Relaxed structures: amorphous SiO2/HfO2 with an oxide layer of 75% B and 25% Ta

Each slab has the added oxide between SiO2 below and HfO2 above. Learned potentials melted, quenched and relaxed it. DFT then relaxed only its middle, for up to 12 steps.

A slab (B6Hf24O110Si24Ta2), relaxed in r2SCAN:
166
Lattice="10.5 0 0 0 10.5 0 0 0 29" pbc="T T F"
O 7.487 4.775 5.241
O 4.785 4.361 5.35
O 6.222 2.207 5.513
O 2.153 3.563 5.71
O 9.976 4.324 5.674
O 9.567 6.902 5.706
Si 6.265 3.812 5.799
O 1.538 8.068 5.926
O 0.274 1.742 6
Si 8.825 5.439 6.003
O 9.984 9.557 6.095
O 6.051 10.086 6.073
O 8.296 1.01 6.166
Si 0.625 3.317 6.244
Si 3.409 4.463 6.233
O 2.889 5.972 6.255
O 4.306 8.141 6.33
Si 10.488 8.053 6.444
Si 6.728 1.001 6.497
Si 9.77 0.587 6.587
Si 2.859 7.511 6.694
Si 5.507 8.925 7.076
O 6.395 3.799 7.419
O 8.242 5.737 7.49
O 6.797 7.999 7.514
O 0.604 3.731 7.798
O 3.838 4.085 7.767
O 6.477 1.127 8.125
O 0.049 7.833 8.096
O 9.853 0.628 8.194
Si 7.15 6.618 8.307
O 2.609 7.785 8.278
Si 5.287 4.387 8.429
O 4.895 9.647 8.394
O 5.663 5.964 8.495
Si 1.299 8.236 9.086
Si 5.835 0.158 9.267
Si 0.383 3.527 9.384
O 1.281 9.83 9.42
Si 0.266 0.594 9.515
O 0.983 2.044 9.731
O 7.876 6.793 9.713
O 9.308 3.606 9.842
O 5.093 3.793 9.923
O 6.962 9.787 10.075
O 1.118 4.739 10.168
O 4.991 1.114 10.28
O 1.371 7.397 10.456
O 9.731 0.384 10.716
O 7.057 2.529 10.84
Si 5.442 2.552 10.901
Si 8.331 3.466 11.141
Si 0.908 6.019 11.147
Si 8.3 6.471 11.225
O 9.867 6.292 11.508
O 7.78 4.946 11.612
Si 7.146 9.321 11.634
O 7.788 7.84 11.946
Si 9.257 0.899 12.166
O 9.099 2.528 12.239
O 5.636 9.263 12.166
O 4.857 2.746 12.417
O 7.949 10.481 12.447
O 1.705 5.717 12.506
O 10.466 0.576 13.171
Si 4.815 9.464 13.521
O 4.234 0.478 13.558
O 3.791 8.202 13.57
B 1.98 5.473 13.803
Si 4.828 1.951 13.861
B 0.318 9.978 13.864
O 1.643 9.901 14.247
O 6.446 1.811 14.267
O 2.053 4.194 14.292
O 9.963 9.008 14.28
O 2.221 6.486 14.689
O 5.678 9.299 14.86
Si 3.409 7.526 14.996
B 7.392 2.336 15.09
O 3.896 2.567 15.082
O 8.737 2.01 15.152
B 1.784 9.523 15.539
O 0.571 2.322 15.83
O 8.003 7.321 15.751
O 4.597 6.867 15.893
O 2.805 8.723 15.936
Ta 2.222 3.324 15.968
O 6.963 3.325 15.956
B 9.734 2.052 16.121
Hf 9.411 8.641 16.13
Hf 6.347 8.146 16.274
O 7.835 9.811 16.393
O 0.8 9.89 16.432
O 1.164 4.806 16.642
B 6.232 3.096 17.048
O 9.448 1.681 17.428
O 6.057 1.809 17.616
O 3.241 3.997 17.588
O 10.141 7.304 17.608
O 2.583 1.608 17.75
O 5.862 4.153 17.841
O 6.009 6.999 17.973
O 5.906 9.642 17.966
Hf 7.772 0.331 18.157
O 9.583 4.62 18.193
Ta 0.606 5.755 18.188
Hf 4.402 5.798 18.196
O 2.518 6.591 18.153
O 9.55 9.751 18.202
Hf 0.908 0.329 18.304
O 2.656 9.664 18.32
Hf 4.276 0.399 18.426
Hf 2.645 3.095 19.398
O 0.754 2.014 19.493
O 7.86 1.954 19.46
Hf 9.486 3.205 19.517
Hf 6.172 3.173 19.636
Hf 2.523 8.124 19.631
Hf 6.139 8.246 19.609
Hf 9.554 8.255 19.612
O 4.362 1.938 19.706
O 1.076 4.527 19.805
O 4.332 7.179 19.792
O 7.897 7.29 19.767
O 4.341 4.514 19.928
O 0.725 7.092 19.851
O 7.687 9.821 19.945
O 0.833 9.7 20.025
O 7.761 4.354 20.099
O 4.44 9.767 20.068
O 2.585 3.347 21.667
O 6.088 3.343 21.666
O 9.582 3.345 21.665
O 2.59 8.596 21.672
O 6.083 8.595 21.665
O 9.584 8.594 21.668
O 2.585 0.624 21.863
O 6.083 0.623 21.864
O 9.585 0.621 21.862
O 2.586 5.874 21.862
O 6.086 5.872 21.86
O 9.586 5.873 21.862
Hf 0.835 4.761 22.149
Hf 4.335 4.76 22.148
Hf 7.834 4.76 22.148
Hf 7.833 10.01 22.15
Hf 0.835 10.011 22.152
Hf 4.334 10.009 22.153
Hf 9.584 2.098 23.25
Hf 6.086 7.346 23.25
Hf 2.585 2.097 23.252
Hf 6.085 2.097 23.253
Hf 2.587 7.346 23.254
Hf 9.585 7.346 23.253
O 0.832 3.393 23.623
O 4.336 3.392 23.624
O 7.835 3.394 23.626
O 0.834 8.642 23.628
O 4.338 8.642 23.63
O 7.832 8.643 23.625
O 0.834 0.952 23.677
O 4.333 0.95 23.679
O 7.835 0.951 23.674
O 0.836 6.201 23.676
O 4.337 6.199 23.675
O 7.836 6.201 23.674

A slab (B6Hf24O110Si24Ta2), relaxed in r2SCAN:
166
Lattice="10.5 0 0 0 10.5 0 0 0 29" pbc="T T F"
O 8.751 1.072 5.256
O 0.899 1.515 5.373
O 9.747 3.645 5.463
O 7.981 8.925 5.533
O 6.188 0.344 5.734
O 9.071 6.394 5.74
O 3.649 1.097 5.788
Si 9.928 2.061 5.844
Si 7.746 10.481 5.973
O 7.373 4.471 6.112
Si 8.949 4.845 6.245
Si 2.13 1.106 6.371
Si 8.864 7.868 6.415
O 10.311 8.581 6.494
Si 5.07 1.144 6.586
O 5.533 2.681 6.752
O 1.906 10.106 6.948
Si 6.373 3.944 7.263
O 9.815 1.931 7.473
O 2.064 2.247 7.505
O 8.029 0.079 7.579
O 5.334 5.141 7.604
Si 0.784 9.171 7.631
O 9.45 4.824 7.802
O 8.181 7.773 7.9
O 4.922 0.519 8.086
O 1.421 7.861 8.317
Si 9.256 0.728 8.411
O 7.304 3.575 8.556
O 10.433 10.126 8.643
O 3.167 4.187 8.753
Si 4.35 5.271 8.872
Si 2.384 2.801 8.968
O 3.718 6.763 8.952
Si 8.501 4.535 9.125
Si 2.276 7.165 9.399
Si 8.448 7.382 9.479
Si 4.515 0.785 9.632
O 7.795 5.907 9.591
O 3.159 1.646 9.743
O 8.649 1.176 9.81
O 1.048 3.055 9.796
O 9.963 7.306 10.081
O 5.137 5.044 10.247
O 5.623 1.741 10.293
O 9.306 4 10.407
O 7.656 8.452 10.391
O 4.202 9.986 10.585
O 1.696 6.784 10.746
Si 0.097 3.266 11.08
Si 8.689 1.173 11.439
Si 0.231 7.426 11.649
O 10.082 1.907 11.779
Si 4.804 4.988 11.839
O 0.952 8.919 11.794
Si 5.815 2.04 11.883
Si 8.147 8.708 11.938
O 3.209 5.096 11.989
O 8.743 10.197 12.037
O 7.404 1.925 12.052
O 0.879 4.018 12.242
Si 3.996 10.116 12.238
O 5.347 3.531 12.332
O 9.258 7.655 12.414
O 5.484 6.274 12.545
O 4.954 0.877 12.659
O 2.481 10.436 12.733
Si 1.831 5.167 12.864
O 0.869 6.471 12.874
O 6.853 8.59 12.85
O 4.329 8.681 12.919
B 1.34 9.669 12.854
Si 5.586 7.714 13.305
O 0.616 9.681 14.051
O 8.515 2.725 14.29
O 2.4 4.877 14.355
O 7.43 4.787 14.682
B 7.398 3.418 14.779
O 5.806 7.446 14.872
O 0.051 1.715 15.085
B 9.41 2.495 15.272
O 6.35 2.763 15.367
O 0.043 5.103 15.488
Ta 0.299 10.471 15.724
B 10.41 6.437 15.753
Hf 7.019 6.254 15.851
O 2.184 0.114 16.04
O 1.215 6.977 15.998
O 9.2 7.051 15.991
O 8.878 10.305 15.975
Ta 1.881 4.927 16.186
O 9.107 2.949 16.506
O 3.086 3.358 16.472
O 5.5 5.168 16.619
Hf 5.228 3.34 16.923
B 7.932 10.122 16.929
B 3.11 10.328 16.977
O 7.505 8.909 17.372
O 3.407 9.066 17.401
O 0.295 9.15 17.483
O 2.954 5.935 17.573
O 7.479 0.68 17.727
O 0.921 4.009 17.662
O 3.636 0.857 17.754
O 7.547 6.259 17.849
O 0.288 1.301 17.959
Hf 1.898 7.71 18
Hf 9.02 7.636 18.144
O 0.213 6.578 18.231
Hf 8.726 2.331 18.285
Hf 2.205 2.512 18.342
O 6.881 3.393 18.329
O 4.139 3.376 18.744
Hf 7.322 5.068 19.437
Hf 0.27 10.333 19.397
O 9.154 3.896 19.456
Hf 0.33 5.027 19.494
Hf 3.658 5.146 19.477
O 5.459 8.929 19.475
O 1.965 9.098 19.531
O 9.019 9.118 19.521
Hf 3.889 10.131 19.503
Hf 7.056 10.069 19.514
O 5.526 0.923 19.935
O 2.056 1.114 19.904
O 8.995 1.104 19.934
O 1.965 3.849 19.87
O 5.495 5.891 19.878
O 2.071 6.449 19.908
O 8.927 6.382 19.946
O 3.754 5.147 21.58
O 7.256 5.149 21.578
O 0.263 5.155 21.582
O 0.255 10.404 21.577
O 3.756 10.399 21.575
O 7.26 10.398 21.576
O 0.258 2.432 21.768
O 3.757 2.425 21.772
O 7.259 2.425 21.771
O 0.259 7.68 21.771
O 3.757 7.674 21.774
O 7.259 7.675 21.772
Hf 2.005 1.314 22.058
Hf 5.507 1.312 22.059
Hf 9.009 1.312 22.061
Hf 2.007 6.562 22.066
Hf 5.507 6.561 22.063
Hf 9.01 6.563 22.062
Hf 0.259 3.898 23.163
Hf 3.757 3.897 23.163
Hf 7.258 3.896 23.161
Hf 3.759 9.148 23.16
Hf 7.26 9.147 23.161
Hf 0.259 9.15 23.161
O 2.008 5.191 23.542
O 5.506 5.189 23.535
O 9.005 5.19 23.533
O 2.006 10.442 23.53
O 5.507 10.44 23.532
O 9.006 10.441 23.536
O 2.006 2.748 23.587
O 5.508 2.748 23.585
O 9.01 2.749 23.589
O 2.008 8.002 23.59
O 5.508 7.999 23.586
O 9.009 7.999 23.588

A slab (B6Hf24O110Si24Ta2), relaxed in r2SCAN:
166
Lattice="10.5 0 0 0 10.5 0 0 0 30" pbc="T T F"
O 8.5 3.417 5.355
O 6.526 1.433 5.874
Si 7.221 2.867 6.275
O 3.839 0.305 6.443
O 5.876 3.805 6.488
Si 9.366 3.855 6.745
Si 5.399 0.698 6.84
O 9.153 5.465 6.897
O 0.466 3.497 6.965
O 6.089 9.77 7.108
O 1.533 9.385 7.294
Si 2.679 0.043 7.591
O 8.234 2.994 7.627
O 3.312 3.668 7.588
O 7.688 7.738 7.685
O 1.906 1.447 7.823
Si 4.943 3.433 7.798
Si 1.785 3.06 7.89
O 5.182 1.82 8.03
Si 8.811 6.591 8.018
O 10.291 7.312 8.21
Si 6.584 8.789 8.275
Si 1.046 8.331 8.473
O 2.461 7.602 8.917
O 5.242 8.067 8.898
O 3.459 9.999 8.937
O 5.672 4.279 8.978
O 8.081 5.749 9.215
O 7.314 9.8 9.324
O 1.367 3.552 9.386
Si 3.756 8.474 9.469
O 0.505 9.265 9.687
Si 6.791 5.019 9.939
O 8.92 0.968 10.731
Si 7.886 10.216 10.736
O 5.853 6.036 10.829
Si 1.426 3.487 10.987
O 7.531 4.101 11.084
O 3.888 8.573 11.065
Si 10.404 8.95 11.173
O 8.771 8.951 11.258
O 2.873 2.971 11.465
O 1.193 4.985 11.516
O 6.599 0.104 11.604
O 0.338 2.475 11.624
O 0.309 7.46 11.623
Si 10.023 1.132 11.933
O 0.406 10.26 12.016
Si 5.503 5.838 12.411
Si 0.358 6.033 12.392
O 4.933 1.92 12.563
Si 8.011 4.54 12.6
O 9.413 5.347 12.638
Si 3.85 3.103 12.741
O 4.516 4.578 12.655
Si 4.074 8.571 12.665
Si 5.806 0.616 12.902
O 4.867 7.188 13.047
O 6.893 5.559 13.184
O 9.207 1.208 13.335
O 2.572 8.553 13.257
O 4.863 9.848 13.303
O 7.975 3.211 13.511
B 8.039 1.855 13.617
O 1.159 6.35 13.757
O 6.932 1.101 13.978
O 3.027 2.882 14.122
Si 1.875 7.627 14.407
O 0.726 8.413 15.173
O 3.098 7.22 15.355
Si 2.855 3.606 15.588
O 4.056 4.705 15.57
O 1.359 4.167 15.75
Ta 4.564 6.377 16.221
O 9.363 9.53 16.232
O 6.469 5.863 16.335
B 0.165 9.075 16.275
O 5.941 8.049 16.592
B 8.726 0.132 16.731
O 9.421 1.347 16.69
O 9.733 3.727 16.722
B 0.389 4.457 16.71
O 3.177 2.685 16.874
B 8.955 2.651 17.029
B 6.839 7.011 16.984
O 7.506 0.03 17.338
O 3.586 9.229 17.436
O 0.853 9.228 17.481
O 0.59 5.494 17.585
O 7.789 2.727 17.713
O 3.986 6.301 17.903
Hf 5.567 9.61 17.936
O 7.675 7.146 18.029
O 4.818 0.975 18.17
Si 2.26 9.129 18.293
Ta 3.878 2.463 18.648
O 5.18 3.742 18.87
Hf 7.878 1.353 19.159
O 2.026 2.534 19.394
O 2.191 7.852 19.412
O 5.18 8.296 19.417
O 2.191 10.323 19.443
O 9.67 2.403 19.542
Hf 0.624 6.059 19.469
O 9.357 5.014 19.596
O 6.468 10.402 19.622
O 9.405 10.454 19.651
O 2.432 5.212 19.797
Hf 7.903 6.401 19.879
O 5.98 5.76 19.998
Hf 4.093 6.477 19.959
Hf 0.63 1.155 20.061
O 9.861 7.516 20.146
O 7.408 2.635 20.727
O 4.117 2.613 20.799
Hf 5.796 3.906 20.932
Hf 9.316 3.672 21.129
O 7.513 7.926 21.105
Hf 5.893 9.218 21.15
Hf 2.368 3.702 21.18
Hf 2.618 9.169 21.213
Hf 9.202 9.161 21.171
O 0.562 5.018 21.488
O 3.972 7.751 21.512
O 0.669 2.42 21.587
O 4.103 5.031 21.636
O 7.73 5.017 21.623
O 0.665 10.074 21.58
O 4.13 10.346 21.602
O 7.648 10.336 21.747
O 2.375 3.873 23.285
O 5.872 3.877 23.288
O 9.378 3.881 23.284
O 2.377 9.125 23.276
O 5.877 9.128 23.281
O 9.376 9.13 23.285
O 2.378 1.152 23.479
O 5.879 1.156 23.474
O 9.378 1.157 23.471
O 2.376 6.399 23.472
O 5.878 6.403 23.475
O 9.375 6.407 23.482
Hf 0.627 0.039 23.763
Hf 4.128 0.038 23.763
Hf 7.628 0.04 23.763
Hf 0.623 5.288 23.767
Hf 4.126 5.284 23.766
Hf 7.627 5.291 23.769
Hf 2.377 2.622 24.869
Hf 5.878 2.622 24.869
Hf 9.378 2.624 24.865
Hf 2.378 7.872 24.86
Hf 5.878 7.875 24.864
Hf 9.377 7.878 24.869
O 0.623 3.916 25.241
O 4.123 3.917 25.245
O 7.629 3.916 25.239
O 0.629 9.167 25.235
O 4.126 9.167 25.234
O 7.626 9.169 25.237
O 0.626 1.474 25.292
O 4.13 1.475 25.29
O 7.628 1.474 25.291
O 0.629 6.726 25.293
O 4.127 6.726 25.287
O 7.625 6.727 25.298

A slab (B6Hf24O110Si24Ta2), relaxed in r2SCAN:
166
Lattice="10.5 0 0 0 10.5 0 0 0 29" pbc="T T F"
O 1.021 2.878 5.342
O 8.848 3.365 5.322
O 9.662 0.844 5.473
O 3.728 3.622 5.508
O 1.872 5.429 5.529
O 8.934 8.699 5.47
O 8.555 5.945 5.552
O 5.6 1.878 5.81
O 6.349 4.383 5.804
Si 10.038 2.383 5.862
Si 2.183 3.877 5.938
Si 7.954 4.515 6.068
O 3.03 7.819 6.156
Si 8.817 10.15 6.204
Si 5.149 3.364 6.256
Si 9.135 7.288 6.271
O 4.617 9.996 6.325
O 7.244 10.468 6.321
O 0.26 7.228 6.449
Si 1.817 6.752 6.484
Si 5.798 0.552 6.701
Si 4.233 8.568 6.991
O 5.679 7.827 7.186
O 10.024 2.492 7.49
O 2.139 3.711 7.558
O 8.223 7.359 7.63
O 8.171 4.303 7.684
O 9.385 9.998 7.705
O 4.959 3.397 7.883
O 2.187 6.271 7.995
O 5.723 0.973 8.283
Si 9.48 3.697 8.432
Si 6.803 7.678 8.355
O 0.044 4.913 8.534
O 3.749 8.803 8.505
O 1.15 9.013 8.503
Si 1.66 4.864 8.591
Si 10.202 9.527 8.987
Si 5.272 2.317 9.077
O 6.413 6.418 9.281
Si 2.459 8.762 9.389
O 7.064 8.921 9.428
O 6.537 2.773 9.918
O 9.533 8.338 9.861
O 10.384 0.276 10.024
O 9.011 3.338 9.962
O 4.04 2.099 10.129
O 2.079 4.681 10.13
O 2.58 7.456 10.34
O 2.583 10.031 10.357
Si 8.151 8.684 10.666
Si 7.646 3.407 10.888
Si 6.543 6.331 10.895
O 7.128 4.904 11.268
O 5.059 6.729 11.431
O 7.569 7.442 11.495
Si 10.08 0.142 11.615
Si 3.523 7.094 11.595
O 8.628 9.878 11.686
Si 3.814 2.147 11.761
Si 1.981 4.641 11.76
Si 2.44 9.977 11.934
O 2.76 3.295 12.16
O 10.157 1.579 12.312
O 7.712 2.652 12.312
O 0.863 9.762 12.314
O 3.137 0.805 12.43
O 0.527 4.753 12.409
O 2.812 5.915 12.381
O 3.41 8.608 12.396
O 5.213 2.305 12.456
Si 6.513 2.38 13.437
B 10.464 1.939 13.618
B 0.11 4.527 13.746
B 3.9 8.849 13.837
O 6.681 0.887 14.088
O 10.441 3.196 14.069
O 5.114 8.559 14.121
O 2.836 9.392 14.449
O 0.339 0.924 14.464
O 6.271 3.549 14.48
O 10.442 5.485 14.656
O 10.407 8.343 14.928
Ta 1.032 9.754 15.001
B 7.409 0.51 15.208
O 7.879 6.871 15.39
O 8.337 1.479 15.575
O 5.015 6.248 15.725
Hf 6.227 7.781 15.705
O 7.287 9.811 15.829
O 3.543 3.037 16.019
Hf 5.109 4.268 15.984
Hf 9.698 6.753 16.115
B 9.167 1.58 16.642
O 10.049 2.624 16.706
O 1.405 9.976 16.71
B 10.374 3.848 17.152
O 9.514 4.911 17.331
O 0.763 7.173 17.454
O 9.255 0.603 17.607
O 6.117 3.946 17.551
O 6.184 8.365 17.608
O 8.942 8.198 17.657
O 1.083 4.043 17.845
O 6.741 0.866 17.929
O 3.976 0.975 17.897
Hf 2.897 2.779 17.873
O 3.686 4.774 17.914
O 3.444 8.11 17.994
Ta 7.568 9.729 18.132
Hf 2.492 6.339 18.32
Hf 2.638 10.015 18.399
O 1.521 1.411 18.611
Hf 10.209 7.924 19.25
Hf 10.292 0.911 19.41
Hf 5.402 4.434 19.378
Hf 5.133 7.914 19.428
O 0.959 9.538 19.439
Hf 5.403 1.138 19.46
Hf 10.131 4.747 19.48
O 6.18 6.274 19.454
O 3.822 2.844 19.729
O 1.036 6.185 19.71
O 6.388 9.645 19.692
O 8.935 9.76 19.743
O 9.543 2.782 19.753
O 6.386 2.776 19.921
O 8.988 6.291 19.854
O 3.666 6.422 19.94
O 3.84 9.826 19.96
O 4.931 1.034 21.544
O 10.179 1.031 21.524
O 4.929 4.532 21.543
O 10.179 4.526 21.528
O 4.932 8.027 21.542
O 10.179 8.031 21.526
O 2.403 1.03 21.731
O 7.65 1.027 21.728
O 2.405 4.526 21.733
O 7.65 4.528 21.721
O 2.406 8.031 21.733
O 7.651 8.027 21.718
Hf 3.521 2.777 22.029
Hf 8.768 2.778 22.006
Hf 3.522 6.279 22.026
Hf 8.77 6.277 22.006
Hf 3.52 9.78 22.025
Hf 8.768 9.777 22.005
Hf 0.927 1.027 23.114
Hf 6.186 1.026 23.125
Hf 0.931 4.525 23.116
Hf 6.187 4.527 23.122
Hf 0.931 8.028 23.113
Hf 6.188 8.025 23.121
O 4.892 2.781 23.503
O 7.335 2.778 23.539
O 10.136 2.777 23.481
O 2.077 6.278 23.543
O 4.891 6.279 23.502
O 7.335 6.277 23.537
O 10.138 6.278 23.48
O 2.076 9.778 23.547
O 4.891 9.78 23.497
O 7.334 9.772 23.539
O 10.135 9.783 23.479
O 2.079 2.775 23.55

A slab (B6Hf24O110Si24Ta2), relaxed in r2SCAN:
166
Lattice="10.5 0 0 0 10.5 0 0 0 29" pbc="T T F"
O 0.058 4.29 5.144
O 0.013 8.662 5.136
O 8.322 10.027 5.215
O 9.067 2.102 5.252
O 1.52 6.485 5.387
O 8.272 7.332 5.41
O 6.614 1.457 5.533
O 2.605 4.09 5.509
O 2.578 8.879 5.476
O 8.034 4.657 5.606
Si 9.26 3.594 5.813
Si 9.034 8.709 5.785
Si 8.101 0.973 5.888
Si 1.323 4.971 5.883
Si 1.286 8.006 5.864
O 4.821 10.1 5.899
O 4.25 2.17 5.993
O 4.728 7.453 6.03
O 4.949 4.838 6.331
Si 3.943 8.838 6.326
Si 5.319 1.043 6.389
Si 3.852 3.66 6.421
Si 8.076 6.075 6.413
Si 5.199 6.271 7.036
O 6.773 6.34 7.297
O 9.481 3.463 7.43
O 9.126 8.83 7.41
O 8.233 0.871 7.511
O 1.112 4.947 7.512
O 9.29 6.03 7.494
O 1.049 8.034 7.477
O 3.565 8.89 7.905
O 5.707 0.946 7.979
O 3.523 3.583 7.981
Si 10.117 4.784 8.134
Si 10.39 8.672 8.412
O 4.507 6.543 8.483
O 0.427 10.166 8.537
Si 7.152 0.854 8.73
O 1.491 1.993 8.758
Si 3.884 7.882 9.126
Si 2.754 2.966 9.248
Si 0.947 0.698 9.605
O 7.146 2.205 9.719
O 10.002 4.791 9.713
O 10.04 7.87 9.731
O 7.743 10.238 9.764
O 2.528 7.666 9.975
O 3.804 2.063 10.1
O 5.02 8.398 10.17
O 2.254 4.078 10.313
O 2.21 0.056 10.41
O 10.155 0.863 10.593
Si 8.763 0.097 11.018
Si 3.387 0.912 11.153
Si 7.378 2.534 11.301
Si 9.568 4.856 11.268
Si 9.865 7.86 11.336
O 4.726 0.084 11.516
O 8.326 3.849 11.5
Si 2.311 7.593 11.585
O 9.202 6.409 11.683
Si 4.859 8.985 11.666
Si 1.988 4.564 11.841
O 9.013 9.172 11.752
O 8.042 1.194 11.96
O 2.479 6.074 12.003
O 0.825 8.062 11.996
O 0.381 4.422 12.111
O 6.013 2.744 12.169
O 3.476 8.441 12.324
O 2.676 1.414 12.491
O 6.14 8.62 12.577
O 2.827 3.867 13.013
B 5.707 3.361 13.34
O 6.153 4.645 13.508
B 6.598 7.904 13.627
Ta 2.709 2.321 14.173
O 5.935 6.853 14.17
O 7.77 8.328 14.278
O 4.988 2.744 14.362
B 5.971 5.539 14.521
O 0.976 2.573 14.8
O 3.066 0.595 14.923
O 5.89 9.913 15.539
O 1.107 7.181 15.685
O 5.831 5.121 15.827
O 3.04 3.414 15.941
O 8.261 0.396 16.014
O 3.229 8.301 16.017
Ta 7.559 9.136 15.953
Hf 4.085 10.078 16.21
O 8.927 2.776 16.372
Hf 5.069 3.136 16.444
B 2.062 7.799 16.406
O 9.988 4.832 16.504
Hf 1.107 3.366 16.642
B 8.152 1.597 16.837
B 8.852 4.061 16.825
O 6.474 7.871 16.975
O 4.159 1.468 17.117
O 6.75 2.009 17.174
O 9 8.184 17.163
Hf 10.438 6.754 17.259
O 7.93 4.687 17.633
O 1.379 1.73 17.784
O 1.788 4.956 17.803
Hf 6.072 6.138 17.803
O 1.669 7.872 17.818
O 8.687 1.163 18.145
O 4.798 4.321 18.086
O 3.785 9.793 18.299
O 4.332 6.777 18.739
Hf 3.277 1.286 18.906
O 9.978 3.213 19.148
Hf 10.449 1.139 19.155
Hf 3.147 4.92 19.185
O 9.876 6.553 19.19
Hf 6.978 1.378 19.262
O 7.269 6.549 19.284
Hf 3.086 8.207 19.294
Hf 8.442 8.403 19.386
O 9.913 9.685 19.429
O 5.048 1.687 19.595
Hf 8.837 4.817 19.636
O 6.928 9.804 19.573
O 1.873 0.147 19.855
O 2.524 3.144 20.012
O 7.264 3.349 20.092
O 2.245 6.388 20.281
O 8.105 0.935 21.055
O 0.208 1.328 21.239
O 3.183 8.87 21.215
O 10.485 4.586 21.351
O 8.234 5.612 21.436
O 8.406 8.442 21.492
O 4.817 4.826 21.553
O 5.721 8.2 21.634
Hf 1.324 2.994 21.798
Hf 6.308 3.307 21.819
Hf 1.61 10.149 21.834
Hf 6.75 10.046 21.901
O 5.614 1.385 21.974
Hf 1.216 6.256 22.056
O 0.758 8.225 22.17
O 2.637 1.545 22.325
Hf 6.888 6.729 22.581
Hf 9.308 1.23 22.744
O 2.252 4.451 22.805
O 7.942 2.726 22.866
Hf 9.097 4.538 22.961
Hf 4.096 8.365 23.037
Hf 9.481 8.509 23.203
O 6.819 4.801 23.268
O 2.8 6.779 23.263
Hf 4.223 1.136 23.407
O 10.404 2.919 23.387
Hf 4.106 5.038 23.368
O 10.18 6.198 23.447
O 8.13 10.187 23.41
O 0.129 10.281 23.355
O 5.415 9.946 23.527
O 2.901 9.928 23.567
O 5.185 6.751 23.8
O 4.554 3.086 23.882
O 7.947 7.487 23.974
